Relaxed structures from a DFT study of interstitial H at the I1 stacking fault on (0001) in InN (P63mc)

They can include metastable forms and reference structures, such as a clean host or a free molecule. Learned potentials proposed many of the starting structures, and made any amorphous part.

A guest at one site (HIn108N108, charge +1), relaxed in r2SCAN:
217
Lattice="10.6427 -6.1446 0 0 12.2892 0 -1.7738 1.0241 25.7689" pbc="T T T"
In 8.87 -3.072 -0.002
N 5.318 -3.07 2.166
N 8.865 -3.069 2.167
N -0.003 0.005 2.164
N 3.543 0.004 2.161
N 7.092 0.003 2.166
N 1.769 3.075 2.164
N 5.317 3.075 2.162
N 8.865 3.076 2.161
N -0.004 6.147 2.166
N 3.543 6.148 2.161
N 7.092 6.149 2.166
N 1.77 9.221 2.162
In 5.316 -1.02 2.848
In 7.091 2.054 2.849
In 1.771 5.123 2.849
In 5.316 5.123 2.848
In 8.866 5.124 2.849
In -0.004 8.198 2.848
In 3.542 8.195 2.849
In 7.092 -4.093 2.855
In 1.77 -1.02 2.85
In 8.865 -1.021 2.855
In -0.004 2.052 2.854
In 3.543 2.051 2.85
N 7.087 -4.09 5.03
N 1.765 -1.017 5.022
N 5.31 -1.016 5.019
N 8.861 -1.018 5.03
N -0.009 2.055 5.028
N 3.538 2.054 5.022
N 7.086 2.058 5.02
N 1.768 5.125 5.021
N 5.311 5.125 5.019
N 8.863 5.125 5.021
N -0.008 8.202 5.019
N 3.536 8.198 5.02
In 5.307 -3.064 5.698
In 8.861 -3.066 5.714
In -0.008 0.005 5.707
In 3.537 0.008 5.708
In 7.082 0.01 5.698
In 1.766 3.079 5.707
In 5.311 3.079 5.706
In 8.861 3.078 5.706
In 7.086 6.144 5.698
In -0.003 6.155 5.698
In 3.54 6.151 5.706
In 1.764 9.225 5.706
N 8.854 -3.062 7.902
N -0.012 0.008 7.882
N 3.533 0.01 7.882
N 7.074 0.017 7.872
N 1.762 3.081 7.882
N 5.306 3.08 7.88
N 8.858 3.081 7.879
N 7.081 6.14 7.872
N -0.002 6.161 7.872
N 3.536 6.152 7.879
N 1.76 9.229 7.88
N 5.297 9.229 7.872
In 8.858 -0.99 8.525
In 7.061 8.188 8.525
In 1.762 -1.015 8.567
In 5.306 -1.014 8.559
In -0.003 2.052 8.56
In 3.535 2.056 8.567
In 7.082 2.064 8.561
In 1.764 5.129 8.563
In 5.306 5.126 8.565
In 8.858 5.127 8.563
In -0.011 8.206 8.565
In 3.529 8.199 8.561
N 1.756 -1.008 10.742
N 5.308 -1.015 10.737
N 8.854 -0.973 10.709
N 3.527 2.058 10.742
N 7.082 2.067 10.736
N 1.761 5.129 10.738
N 5.308 5.128 10.739
N 8.857 5.129 10.738
N -0.012 8.204 10.739
N 3.526 8.198 10.736
N 7.045 8.183 10.709
N -0.033 2.069 10.755
In 8.791 -3.026 11.23
In 3.532 0.011 11.43
In 7.074 0.026 11.412
In 1.76 3.088 11.433
In 5.304 3.081 11.426
In 8.859 3.082 11.43
In 7.083 6.142 11.426
In -0.002 6.159 11.426
In 3.536 6.151 11.43
In 1.76 9.23 11.426
In 5.29 9.225 11.412
In -0.019 12.295 11.433
H -0.807 2.517 13.108
N 9.03 -3.164 13.559
N 5.355 -3.088 13.595
N -0.007 0.007 13.618
N 3.551 0 13.609
N 7.127 -0.019 13.595
N 1.765 3.077 13.618
N 5.324 3.052 13.604
N 8.877 3.079 13.609
N 3.547 6.137 13.609
N 7.074 6.121 13.605
N 0.012 6.177 13.605
N 1.794 9.227 13.604
In 3.564 -2.046 14.308
In 7.072 -2.033 14.3
In 1.778 1.023 14.324
In 5.329 1.011 14.309
In 8.881 1.04 14.317
In 3.562 4.087 14.312
In 7.089 4.07 14.315
In 1.795 7.19 14.315
In 5.315 7.153 14.317
In 0.017 10.236 14.312
In 0.097 4.2 14.399
In 8.83 7.035 14.398
N 7.139 -2.072 16.439
N 3.573 -2.056 16.473
N 1.786 1.019 16.487
N 5.342 1.008 16.473
N 8.884 1.021 16.48
N 0.021 4.105 16.527
N 3.562 4.088 16.479
N 7.105 4.088 16.48
N 8.874 7.148 16.527
N 1.787 7.166 16.48
N 5.333 7.16 16.48
N 0.016 10.235 16.479
In 5.343 -3.083 17.173
In 8.895 -3.086 17.197
In 3.565 -0.008 17.178
In 7.117 -0.011 17.173
In 1.802 3.061 17.2
In 5.335 3.058 17.18
In 8.882 3.071 17.183
In 3.556 6.136 17.183
In 7.087 6.125 17.209
In 0.014 6.165 17.209
In 1.795 9.215 17.18
In 0.025 12.273 17.2
N 5.339 -3.075 19.334
N 3.559 -0.005 19.341
N 7.107 -0.012 19.334
N 5.332 3.064 19.344
N 8.879 3.068 19.346
N 3.558 6.14 19.346
N 1.788 9.214 19.344
N 8.881 -3.078 19.352
N 0.012 -0.006 19.358
N 1.787 3.067 19.358
N 0.011 6.145 19.363
N 7.101 6.137 19.363
In 3.562 -2.052 20.041
In 5.333 1.016 20.041
In 8.874 1.021 20.048
In 3.562 4.093 20.049
In 5.328 7.168 20.048
In 0.012 10.232 20.049
In 7.107 -2.053 20.051
In 1.788 1.017 20.052
In 0.013 4.093 20.05
In 7.104 4.086 20.051
In 1.788 7.168 20.051
In 8.879 7.161 20.05
N 8.875 -5.123 22.213
N 3.556 -2.051 22.206
N 7.101 -2.05 22.212
N 1.782 1.021 22.214
N 5.329 1.02 22.206
N 8.872 1.022 22.211
N 0.006 4.094 22.213
N 3.555 4.095 22.212
N 7.101 4.093 22.214
N 1.781 7.167 22.214
N 5.326 7.169 22.211
N 0.006 10.237 22.212
In 5.327 -3.073 22.909
In 8.875 -3.075 22.908
In 0.006 -0.003 22.906
In 3.556 -0.003 22.906
In 7.1 -0.002 22.909
In 1.78 3.07 22.906
In 5.327 3.067 22.906
In 8.875 3.07 22.908
In 0.005 6.144 22.905
In 3.554 6.143 22.908
In 7.1 6.143 22.905
In 1.782 9.216 22.906
N 5.323 -3.071 25.074
N 8.87 -3.071 25.074
N 0.001 0.001 25.072
N 3.55 0 25.073
N 7.096 0 25.074
N 1.775 3.073 25.072
N 5.322 3.071 25.073
N 8.871 3.072 25.074
N 0 6.145 25.072
N 3.55 6.145 25.074
N 7.096 6.146 25.072
N 1.776 9.219 25.072
In 3.549 -2.048 25.766
In -1.773 1.025 25.764
In 1.775 1.025 25.761
In 5.323 1.024 25.766
In 0.001 4.097 25.764
In 3.548 4.096 25.762
In 7.096 4.097 25.762
In -1.773 7.169 25.765
In 1.774 7.17 25.762
In 5.323 7.17 25.765
In 0.001 10.242 25.762

A guest at one site (HIn108N108, charge +1), relaxed in r2SCAN:
217
Lattice="10.6427 -6.1446 0 0 12.2892 0 -1.7738 1.0241 25.7689" pbc="T T T"
In 8.866 -3.08 0
In 3.546 -0.007 0
In 7.095 -0.007 0
In 1.772 3.067 0
In 5.321 3.065 0.003
In 8.869 3.067 -0.001
In -0.001 6.138 0.002
In 3.547 6.139 0.003
In 7.094 6.139 0.002
In 1.776 9.209 0.001
In 5.321 9.208 -0.001
In -0.001 12.283 0.002
N 8.868 -3.075 2.166
N 3.547 -0.002 2.165
N 7.096 -0.002 2.166
N 1.774 3.071 2.166
N 5.321 3.071 2.168
N 8.869 3.071 2.165
N 0 6.142 2.167
N 3.548 6.143 2.168
N 7.095 6.143 2.167
N 1.775 9.215 2.166
N 5.321 9.214 2.165
N 0 12.287 2.167
In 5.322 -1.026 2.855
In 8.869 -1.026 2.857
In 0 2.047 2.857
In 3.547 2.047 2.857
In 7.096 2.046 2.857
In 1.774 5.119 2.859
In 5.322 5.119 2.859
In 8.869 5.119 2.857
In 0 8.191 2.856
In 3.548 8.191 2.859
In 7.095 8.191 2.858
In 1.774 11.263 2.857
N 7.096 -4.094 5.026
N 1.775 -1.021 5.025
N 5.322 -1.021 5.024
N 8.87 -1.022 5.025
N 0.001 2.051 5.026
N 3.549 2.051 5.026
N 7.097 2.051 5.026
N 1.775 5.123 5.028
N 5.323 5.123 5.028
N 8.87 5.123 5.025
N 0.001 8.195 5.025
N 3.549 8.196 5.028
In 5.324 -3.068 5.712
In 8.87 -3.069 5.713
In 0.001 0.002 5.712
In 3.549 0.002 5.712
In 7.096 0.002 5.712
In 1.775 3.074 5.713
In 5.323 3.074 5.713
In 8.87 3.075 5.713
In 0 6.148 5.712
In 3.549 6.148 5.714
In 7.097 6.148 5.713
In 1.773 9.221 5.711
N 5.326 -3.063 7.882
N 8.869 -3.066 7.884
N 0.002 0.005 7.883
N 3.549 0.006 7.884
N 7.097 0.005 7.883
N 1.774 3.077 7.886
N 5.324 3.077 7.886
N 8.872 3.079 7.883
N 0 6.151 7.884
N 3.549 6.153 7.887
N 7.099 6.151 7.885
N 1.773 9.226 7.882
In 7.096 -4.09 8.569
In 1.776 -1.016 8.57
In 5.323 -1.015 8.57
In 8.87 -1.018 8.569
In -0.001 2.053 8.565
In 3.549 2.053 8.566
In 7.1 2.053 8.565
In 1.773 5.127 8.564
In 5.325 5.127 8.564
In 8.872 5.126 8.569
In 0.003 8.2 8.568
In 3.549 8.206 8.558
N 7.094 -4.088 10.742
N 1.776 -1.01 10.744
N 5.323 -1.01 10.744
N 8.87 -1.017 10.743
N -0.005 2.054 10.738
N 3.55 2.058 10.742
N 7.105 2.054 10.738
N 1.775 5.131 10.74
N 5.324 5.131 10.74
N 8.872 5.128 10.743
N 0.005 8.201 10.742
N 3.55 8.218 10.731
In 5.324 -3.058 11.426
In 8.867 -3.064 11.428
In 0.001 0.009 11.431
In 3.549 0.012 11.434
In 7.098 0.009 11.431
In 1.767 3.077 11.409
In 5.333 3.077 11.409
In 8.875 3.08 11.429
In -0.001 6.153 11.425
In 3.549 6.173 11.39
In 7.1 6.153 11.426
In 1.775 9.232 11.426
N 5.322 -3.056 13.609
N 8.868 -3.064 13.61
N 0.004 0.014 13.614
N 3.549 0.018 13.619
N 7.093 0.014 13.614
N 1.773 3.089 13.6
N 5.325 3.089 13.6
N 8.873 3.081 13.61
N -0.003 6.153 13.608
N 3.549 6.202 13.584
N 7.101 6.153 13.608
N 1.776 9.233 13.609
In 3.549 4.161 14.145
In 8.873 -5.11 14.304
In 3.549 -2.033 14.304
In 7.096 -2.036 14.299
In 1.773 1.039 14.305
In 5.325 1.039 14.305
In 8.868 1.034 14.304
In -0.004 4.107 14.297
In 7.103 4.107 14.297
In 1.76 7.189 14.287
In 5.338 7.189 14.287
In 0.002 10.253 14.299
H 3.546 2.936 16.076
N 3.548 3.909 16.421
N 8.878 -5.121 16.477
N 7.075 -2.058 16.471
N 3.548 -2.048 16.477
N 1.778 1.045 16.485
N 5.318 1.044 16.485
N 8.86 1.023 16.477
N -0.041 4.108 16.471
N 7.137 4.108 16.471
N 1.778 7.131 16.464
N 5.318 7.131 16.465
N 0.021 10.231 16.471
In 8.837 -3.077 17.177
In 3.548 0 17.185
In 7.091 -0.014 17.171
In 8.901 3.067 17.177
In -0.02 6.146 17.18
In 7.115 6.146 17.18
In 3.547 6.182 17.176
In 1.784 9.206 17.169
In 5.311 9.206 17.169
In 0.005 12.275 17.172
In 1.621 3.048 17.265
In 5.474 3.048 17.264
N 8.865 -3.083 19.342
N 3.547 -0.011 19.349
N 7.092 -0.015 19.339
N 8.872 3.062 19.342
N -0.004 6.133 19.343
N 3.547 6.099 19.31
N 7.098 6.133 19.343
N 1.779 9.193 19.334
N 5.316 9.193 19.334
N 0.002 12.274 19.339
N 1.756 3.062 19.39
N 5.338 3.062 19.39
In 7.087 -2.065 20.042
In 8.863 1.014 20.044
In 1.771 7.148 20.039
In 5.323 7.148 20.039
In 8.874 7.159 20.044
In 0.007 10.225 20.042
In 3.547 10.224 20.04
In 1.771 0.997 20.062
In 5.323 0.997 20.062
In -0.026 4.097 20.074
In 3.547 4.069 20.061
In 7.12 4.097 20.073
N 7.091 -2.06 22.205
N 1.772 1.011 22.219
N 5.321 1.011 22.219
N 8.867 1.014 22.208
N -0.006 4.089 22.227
N 3.547 4.084 22.215
N 7.099 4.089 22.227
N 1.778 7.154 22.199
N 5.316 7.154 22.199
N 8.868 7.159 22.208
N 0.002 10.229 22.205
N 3.547 10.23 22.203
In 8.862 -3.084 22.914
In 3.547 -0.015 22.914
In 7.097 -0.014 22.911
In 1.77 3.061 22.914
In 5.323 3.061 22.914
In 8.874 3.06 22.914
In 0 6.14 22.912
In 3.547 6.133 22.914
In 7.094 6.14 22.912
In 1.776 9.204 22.904
In 5.318 9.204 22.904
In -0.004 12.276 22.912
N 8.867 -3.079 25.076
N 3.547 -0.008 25.076
N 7.096 -0.008 25.074
N 1.773 3.066 25.076
N 5.321 3.066 25.076
N 8.87 3.065 25.076
N 0.001 6.14 25.075
N 3.547 6.138 25.075
N 7.094 6.141 25.074
N 1.774 9.209 25.068
N 5.32 9.209 25.068
N -0.002 12.282 25.074

A guest at one site (HIn108N108, charge +1), relaxed in r2SCAN:
217
Lattice="10.6427 -6.1446 0 0 12.2892 0 -1.7738 1.0241 25.7689" pbc="T T T"
In 0 0 -0.001
In 3.603 -0.142 0.078
In 1.678 3.191 0.077
N 5.282 3.05 2.123
N 8.846 3.065 2.148
N 7.077 6.129 2.148
N 8.857 -3.081 2.153
N 3.547 -0.02 2.204
N 7.087 -0.009 2.157
N 1.756 3.082 2.203
N -0.011 6.143 2.157
N 3.536 6.142 2.157
N 1.76 9.212 2.153
N 5.314 9.209 2.157
N -0.009 12.284 2.163
In 5.334 -1.045 2.888
In 8.864 -1.033 2.859
In -0.025 2.037 2.876
In 3.525 2.035 2.875
In 7.078 2.037 2.853
In 1.762 5.143 2.887
In 5.303 5.112 2.853
In 8.855 5.113 2.854
In -0.018 8.192 2.856
In 3.537 8.193 2.859
In 7.085 8.178 2.856
In 1.752 11.25 2.876
N 5.317 -1.032 5.041
N 8.861 -1.029 5.022
N -0.011 2.043 5.033
N 3.537 2.043 5.029
N 7.08 2.046 5.013
N 1.765 5.121 5.041
N 5.311 5.109 5.013
N 8.86 5.116 5.017
N -0.012 8.19 5.02
N 3.539 8.189 5.022
N 7.086 8.185 5.02
N 1.763 11.259 5.033
In 8.856 -3.076 5.726
In 3.539 -0.007 5.728
In 7.091 -0.001 5.726
In 1.763 3.069 5.728
In 5.311 3.067 5.729
In 8.857 3.069 5.718
In -0.013 6.144 5.728
In 3.544 6.142 5.726
In 7.085 6.136 5.718
In 1.764 9.208 5.726
In 5.314 9.206 5.728
In -0.012 12.283 5.728
N 8.862 -3.075 7.889
N 3.542 -0.003 7.89
N 7.091 -0.001 7.889
N 1.768 3.07 7.89
N 5.315 3.069 7.889
N 8.861 3.069 7.882
N -0.007 6.143 7.89
N 3.544 6.142 7.889
N 7.088 6.14 7.883
N 1.768 9.212 7.889
N 5.316 9.212 7.89
N -0.007 12.286 7.89
In 5.317 -1.027 8.582
In 8.863 -1.027 8.585
In -0.006 2.046 8.584
In 3.541 2.045 8.586
In 7.09 2.047 8.586
In 1.769 5.119 8.583
In 5.317 5.118 8.586
In 8.862 5.117 8.582
In -0.008 8.191 8.584
In 3.542 8.19 8.586
In 7.09 8.188 8.584
In 1.768 11.262 8.583
N 5.319 -1.025 10.748
N -0.002 2.048 10.75
N 1.772 5.12 10.749
N 8.867 5.12 10.748
N -0.003 8.192 10.749
N 7.094 8.191 10.749
N 1.772 11.264 10.749
N 8.867 -1.025 10.75
N 3.546 2.048 10.751
N 7.093 2.048 10.75
N 5.32 5.12 10.75
N 3.546 8.191 10.751
In 8.867 -3.073 11.445
In 3.545 -0.001 11.444
In 7.093 -0.001 11.443
In 1.772 3.072 11.445
In 5.319 3.072 11.446
In 8.867 3.072 11.444
In -0.002 6.144 11.444
In 3.546 6.143 11.445
In 7.094 6.144 11.444
In 1.771 9.216 11.443
In 5.32 9.216 11.442
In -0.002 12.288 11.443
N 5.324 -3.071 13.617
N 8.871 -3.071 13.62
N 0.002 0.002 13.618
N 3.548 0.001 13.619
N 7.097 0.001 13.617
N 1.776 3.074 13.621
N 5.323 3.074 13.621
N 8.871 3.074 13.618
N 0.001 6.145 13.619
N 3.55 6.145 13.621
N 7.098 6.146 13.618
N 1.775 9.219 13.617
In 8.871 -5.119 14.311
In 3.55 -2.048 14.311
In 7.097 -2.047 14.311
In 1.775 1.026 14.314
In 5.324 1.025 14.31
In 8.87 1.026 14.311
In 0.002 4.098 14.315
In 3.549 4.098 14.315
In 7.098 4.099 14.312
In 1.775 7.171 14.31
In 5.325 7.171 14.311
In 0.002 10.242 14.311
N 8.873 -5.118 16.482
N 3.553 -2.047 16.481
N 7.1 -2.045 16.482
N 1.778 1.028 16.488
N 5.328 1.025 16.481
N 8.873 1.028 16.482
N 0.005 4.099 16.488
N 3.553 4.1 16.489
N 7.103 4.101 16.482
N 1.778 7.174 16.481
N 5.329 7.174 16.482
N 0.005 10.244 16.482
In 5.327 -3.068 17.167
In 8.872 -3.071 17.166
In 0.003 0.002 17.166
In 3.555 0.001 17.163
In 7.102 0.002 17.167
In 1.779 3.076 17.172
In 5.332 3.073 17.16
In 8.875 3.076 17.168
In 7.101 6.149 17.169
In 0.004 6.151 17.163
In 3.553 6.154 17.16
In 1.779 9.222 17.167
N 5.331 -3.066 19.341
N 8.873 -3.07 19.34
N 0.004 0.003 19.34
N 3.56 0 19.337
N 7.104 0.003 19.341
N 5.34 3.073 19.334
N 8.879 3.078 19.341
N 0.006 6.156 19.337
N 3.557 6.162 19.334
N 7.105 6.151 19.343
N 1.781 9.224 19.341
N 1.785 3.079 19.356
In 8.878 -5.115 20.03
In 3.556 -2.047 20.024
In 7.102 -2.043 20.026
In 1.783 1.015 20.006
In 5.331 1.025 20.02
In 8.874 1.031 20.024
In -0.004 4.109 20.006
In 3.575 4.113 19.987
In 7.108 4.103 20.023
In 1.779 7.177 20.02
In 5.334 7.177 20.023
In 0.008 10.245 20.026
N 8.884 -5.112 22.208
N 3.556 -2.045 22.199
N 7.108 -2.044 22.202
N 1.789 1.029 22.19
N 5.33 1.025 22.197
N 8.876 1.031 22.199
N 0.011 4.107 22.19
N 3.599 4.127 22.173
N 7.109 4.105 22.198
N 1.778 7.177 22.197
N 5.335 7.177 22.198
N 0.01 10.251 22.203
In 1.829 3.105 22.717
In 5.332 -3.066 22.882
In 8.88 -3.063 22.888
In 0.014 0.005 22.888
In 3.559 0 22.881
In 7.105 0.003 22.886
In 5.347 3.069 22.87
In 8.879 3.079 22.882
In 0.006 6.155 22.881
In 3.557 6.169 22.87
In 7.107 6.152 22.886
In 1.781 9.225 22.886
H 0.773 2.495 24.648
N 1.613 2.979 25.002
N 5.288 3.057 25.047
N 3.517 6.123 25.048
N 8.888 -3.065 25.069
N 0.016 0.014 25.069
N 3.578 -0.029 25.055
N 7.099 -0.007 25.06
N 8.851 3.085 25.055
N 7.096 6.145 25.06
N -0.01 6.186 25.055
N 1.769 9.225 25.06
N 5.323 9.195 25.055
In 7.086 -2.058 25.755
In 5.333 1.008 25.763
In 8.849 1.049 25.76
In 3.579 4.115 25.756
In 7.081 4.1 25.752
In 1.765 7.187 25.763
In 5.317 7.155 25.752
In -0.014 10.238 25.755
In 3.559 10.212 25.76

A guest at one site (HIn108N108, charge +1), relaxed in r2SCAN:
217
Lattice="10.6427 -6.1446 0 0 12.2892 0 -1.7738 1.0241 25.7689" pbc="T T T"
In 1.775 3.074 0
N 5.323 -3.07 2.155
N 8.875 -3.074 2.171
N 0 0.008 2.17
N 3.55 0.008 2.17
N 7.096 0.002 2.152
N 1.775 3.074 2.175
N 5.318 3.07 2.17
N 8.87 3.074 2.155
N 0.007 6.145 2.171
N 3.543 6.144 2.17
N 7.096 6.147 2.153
N 1.775 9.219 2.153
In 1.775 -1.025 2.836
In 5.326 -1.023 2.837
In 8.867 -1.02 2.836
In 7.099 2.048 2.837
In 5.325 5.124 2.836
In 8.866 5.121 2.837
In 0.002 8.199 2.838
In 3.548 8.199 2.837
In 7.093 8.192 2.838
In 0.005 2.053 2.865
In 3.545 2.053 2.865
In 1.775 5.118 2.865
N 5.329 -1.026 5.008
N 8.862 -1.017 5.006
N 7.103 2.046 5.008
N 5.331 5.128 5.006
N 8.863 5.119 5.008
N 0.001 8.203 5.008
N 3.549 8.203 5.008
N 7.089 8.191 5.008
N 1.775 11.257 5.006
N 0.007 2.054 5.054
N 3.543 2.054 5.053
N 1.775 5.116 5.054
In 5.322 -3.07 5.699
In 8.851 -3.061 5.679
In 3.55 -0.018 5.679
In 7.092 0.005 5.703
In 5.341 3.083 5.679
In 8.87 3.074 5.699
In 7.101 6.149 5.703
In -0.016 6.158 5.679
In 3.566 6.158 5.679
In 1.775 9.214 5.703
In 0 12.271 5.679
In 1.775 3.074 5.753
N 5.322 -3.07 7.872
N 8.833 -3.055 7.85
N 3.554 -0.037 7.85
N 7.092 0.004 7.876
N 5.359 3.089 7.85
N 8.87 3.074 7.872
N 7.101 6.149 7.876
N -0.03 6.171 7.85
N 3.58 6.171 7.85
N 1.775 9.214 7.876
N -0.004 12.252 7.85
N 1.775 3.074 8.01
In -0.088 1.999 8.469
In 3.638 1.999 8.47
In 1.775 5.226 8.469
In 5.333 -1.034 8.571
In 8.863 -1.018 8.564
In 7.112 2.047 8.571
In 5.329 5.127 8.564
In 8.86 5.111 8.571
In -0.004 8.21 8.571
In 3.554 8.21 8.571
In 7.081 8.192 8.571
In 1.775 11.259 8.564
N 7.097 -4.093 10.741
N 1.775 -1.022 10.734
N 5.321 -1.022 10.741
N 8.87 -1.022 10.734
N -0.047 2.022 10.676
N 3.597 2.022 10.676
N 7.095 2.051 10.741
In 1.775 3.075 10.719
N 5.322 5.122 10.734
N 8.872 5.123 10.741
N 1.775 5.179 10.676
N 0.001 8.193 10.741
N 3.549 8.193 10.741
In 5.323 -3.07 11.44
In 8.863 -3.062 11.44
In 3.545 -0.009 11.44
In 7.094 0.003 11.439
In 5.33 3.083 11.44
In 8.87 3.074 11.44
In -0.01 6.149 11.44
In 3.56 6.148 11.44
In 7.099 6.148 11.439
In 1.775 9.216 11.439
In 0.005 12.28 11.44
H 1.776 3.072 12.883
N 5.322 -3.071 13.612
N 8.87 -3.072 13.612
N 0 0.002 13.612
N 3.55 0.002 13.612
N 7.096 0.002 13.614
N 5.323 3.072 13.612
N 8.87 3.074 13.612
N 0.002 6.147 13.612
N 3.548 6.147 13.612
N 7.096 6.146 13.614
N 1.775 9.218 13.614
N 1.775 3.073 13.9
In 8.868 -5.12 14.325
In 7.089 -2.046 14.32
In 5.324 1.025 14.325
In 8.866 1.032 14.32
In 7.103 4.099 14.32
In 1.775 7.173 14.325
In 5.327 7.176 14.32
In -0.002 10.236 14.32
In 3.552 10.236 14.32
In 1.775 0.947 14.381
In -0.066 4.137 14.38
In 3.616 4.137 14.381
N 8.87 -5.119 16.489
N 3.549 -2.046 16.485
N 7.096 -2.048 16.485
N 1.775 1.014 16.527
N 5.322 1.026 16.489
N 8.871 1.026 16.485
N -0.009 4.104 16.526
N 3.559 4.104 16.527
N 7.096 4.097 16.485
N 1.775 7.17 16.489
N 5.321 7.17 16.485
N 0 10.243 16.485
In 5.323 -3.071 17.186
In 8.86 -3.076 17.204
In 3.558 -0.005 17.205
In 7.098 0 17.185
In 1.775 3.074 17.196
In 5.333 3.069 17.205
In 8.87 3.074 17.186
In 7.094 6.145 17.186
In 0 6.158 17.204
In 3.549 6.158 17.204
In 1.775 9.221 17.186
In -0.009 12.284 17.204
N 5.323 -3.071 19.351
N 8.867 -3.072 19.364
N 3.552 0 19.365
N 7.097 0.001 19.351
N 1.775 3.074 19.359
N 5.325 3.072 19.365
N 8.87 3.074 19.351
N 0.001 6.15 19.364
N 7.095 6.146 19.351
N 3.549 6.15 19.364
N 1.775 9.219 19.351
N -0.002 12.289 19.364
In 8.867 -5.12 20.055
In 3.549 -2.05 20.051
In 7.094 -2.045 20.051
In 1.774 1.025 20.05
In 5.326 1.023 20.056
In 8.867 1.027 20.051
In 0 4.099 20.051
In 3.549 4.099 20.05
In 7.099 4.1 20.051
In 1.774 7.174 20.055
In 5.325 7.172 20.052
In 0.001 10.24 20.052
N 8.87 -5.118 22.22
N 3.548 -2.048 22.217
N 7.097 -2.046 22.217
N 1.774 1.027 22.216
N 5.324 1.025 22.221
N 8.869 1.025 22.217
N 0.001 4.098 22.217
N 3.547 4.098 22.216
N 7.097 4.099 22.217
N 1.774 7.17 22.22
N 5.323 7.171 22.219
N 0.001 10.242 22.219
In 5.324 -3.07 22.907
In 8.871 -3.069 22.908
In 0.001 0.003 22.908
In 3.547 0.002 22.904
In 7.098 0.001 22.911
In 1.774 3.075 22.908
In 5.322 3.076 22.904
In 8.87 3.073 22.907
In 0 6.145 22.908
In 3.548 6.146 22.908
In 7.097 6.147 22.908
In 1.775 9.218 22.908
N 5.325 -3.068 25.075
N 8.872 -3.069 25.077
N 0.001 0.005 25.077
N 3.546 0.003 25.073
N 7.099 0 25.08
N 1.773 3.076 25.077
N 5.32 3.076 25.073
N 8.87 3.071 25.075
N 0.001 6.144 25.077
N 3.546 6.145 25.077
N 7.099 6.148 25.075
N 1.775 9.216 25.075
In 3.549 -2.046 25.755
In 7.099 -2.048 25.766
In -1.773 1.029 25.765
In 1.775 1.029 25.765
In 5.322 1.026 25.753
In 3.546 4.097 25.765
In 7.096 4.098 25.755
In -1.769 7.169 25.766
In 1.772 7.169 25.765
In 5.322 7.171 25.754
In 0.001 10.243 25.754
